Relaxed structures from a DFT study of these cases:
- a 2-atom In cluster on TiN(111), with a full layer of O in the places of the next N
- a single In adatom on TiN(111), with a full layer of O in the places of the next N
- a 3-atom In cluster on TiN(111), with a full layer of O in the places of the next N
- a 4-atom In cluster on TiN(111), with a full layer of O in the places of the next N

They can include metastable forms and reference structures, such as a clean host or a free molecule. Learned potentials proposed many of the starting structures, and made any amorphous part.

A slab (In4N36O24Ti48), relaxed in PBEsol with the first 48 atoms held:
112
Lattice="10.3475 0 0 -5.1737 8.9612 0 0 0 27.7" pbc="T T F"
O 1.725 0 2
O 6.898 0 2
O -0.862 1.494 2
O 4.311 1.494 2
O 1.725 2.987 2
O 6.898 2.987 2
O -0.862 4.481 2
O 4.311 4.481 2
O -3.449 5.974 2
O 1.725 5.974 2
O -0.862 7.468 2
O 4.311 7.468 2
Ti 3.449 0 2.95
Ti 8.623 0 2.95
Ti 0.862 1.494 2.95
Ti 6.036 1.494 2.95
Ti -1.725 2.987 2.95
Ti 3.449 2.987 2.95
Ti 0.862 4.481 2.95
Ti 6.036 4.481 2.95
Ti -1.725 5.974 2.95
Ti 3.449 5.974 2.95
Ti -4.312 7.468 2.95
Ti 0.862 7.468 2.95
N 0 0 4.17
N 5.174 0 4.17
N 2.587 1.494 4.17
N 7.761 1.494 4.17
N 0 2.987 4.17
N 5.174 2.987 4.17
N -2.587 4.481 4.17
N 2.587 4.481 4.17
N 0 5.974 4.17
N 5.174 5.974 4.17
N -2.587 7.468 4.17
N 2.587 7.468 4.17
Ti 1.725 0 5.389
Ti 6.898 0 5.389
Ti -0.862 1.494 5.389
Ti 4.311 1.494 5.389
Ti 1.725 2.987 5.389
Ti 6.898 2.987 5.389
Ti -0.862 4.481 5.389
Ti 4.311 4.481 5.389
Ti -3.449 5.974 5.389
Ti 1.725 5.974 5.389
Ti -0.862 7.468 5.389
Ti 4.311 7.468 5.389
N 3.452 0.002 6.601
N 0.864 1.491 6.598
N 6.036 1.49 6.601
N 3.456 2.987 6.602
N 8.619 2.987 6.598
N 0.864 4.484 6.598
N 6.036 4.484 6.601
N -1.728 5.98 6.602
N 3.452 5.973 6.601
N 0.859 7.469 6.601
N 6.033 7.466 6.601
N 3.446 8.956 6.602
Ti 0.001 0.003 7.814
Ti 5.174 0 7.84
Ti 2.584 1.494 7.814
Ti 7.763 1.496 7.814
Ti 0 2.987 7.801
Ti 5.191 2.987 7.827
Ti -2.585 4.478 7.814
Ti 2.584 4.48 7.814
Ti 0.001 5.971 7.814
Ti 5.174 5.974 7.84
Ti -2.595 7.483 7.827
Ti 2.578 7.453 7.826
N 4.324 1.481 9.038
N 9.482 1.489 9.006
N 1.73 2.987 9.005
N 6.892 2.987 9.041
N -0.865 4.486 9.005
N 4.324 4.493 9.038
N 1.728 5.98 9.041
N 6.881 5.979 9.038
N -0.858 7.485 9.038
N 4.316 7.451 9.038
N -3.446 8.956 9.041
N 1.707 8.957 9.038
Ti 0.866 1.487 10.145
Ti 8.616 2.987 10.145
Ti 0.866 4.487 10.144
Ti 3.504 2.987 10.159
Ti -1.752 6.022 10.159
Ti 3.422 8.914 10.159
Ti 6.031 1.492 10.272
Ti 6.031 4.483 10.272
Ti 3.454 5.978 10.273
Ti 0.863 7.474 10.272
Ti 6.037 7.463 10.272
Ti -1.72 8.958 10.272
O 5.174 0 11.238
O 5.177 2.987 11.233
O 5.174 5.974 11.238
O -2.589 7.471 11.233
O 2.585 7.465 11.233
O 10.302 0.062 11.308
O 7.837 1.485 11.308
O 2.556 1.564 11.308
O 2.556 4.41 11.308
O -2.51 4.489 11.308
O -0.045 5.912 11.308
O 0 2.987 11.352
In 9.349 1.257 12.942
In 1.997 2.987 12.942
In -0.998 4.717 12.941
In 0 2.988 15.346
